Relaxed surfaces of Y4Ni2Zn3 (Cmmm)

Miller indices refer to the conventional cell with roughly a = 3.9 Å, b = 26.2 Å, c = 3.6 Å. A slab's termination, or an adsorbate's site, needn't be the most stable one. Unless it was free, the lattice is the bulk crystal's, which may come from another functional.

A (170) slab (8 Ni, 16 Y and 12 Zn atoms), relaxed in r2SCAN:
36
Lattice="3.6212 0 0 0 19.0302 0 0 0 25.7507" pbc="T T F"
Ni 0 14.35 7.479
Y 1.811 16.344 8.285
Zn 0 0.052 8.747
Y 1.811 2.707 8.92
Y 1.811 12.663 8.932
Y 1.811 7.602 9.085
Zn 0 5.154 9.228
Zn 0 10.072 9.337
Ni 0 14.591 9.747
Ni 0 16.988 10.208
Y 1.811 18.958 11.132
Zn 0 2.472 11.38
Zn 0 7.597 11.476
Zn 0 12.64 11.457
Y 1.811 5.065 11.62
Y 1.811 10.09 11.695
Y 1.811 15.153 11.804
Ni 0 17.17 12.576
Ni 0 0.416 13.175
Y 1.811 2.433 13.947
Y 1.811 7.496 14.056
Y 1.811 12.521 14.131
Zn 0 4.946 14.294
Zn 0 9.989 14.274
Zn 0 15.114 14.371
Y 1.811 17.658 14.619
Ni 0 0.598 15.542
Ni 0 2.995 16.004
Zn 0 7.514 16.414
Zn 0 12.432 16.522
Y 1.811 9.984 16.665
Y 1.811 4.923 16.818
Y 1.811 14.879 16.831
Zn 0 17.534 17.003
Y 1.811 1.242 17.466
Ni 0 3.236 18.272
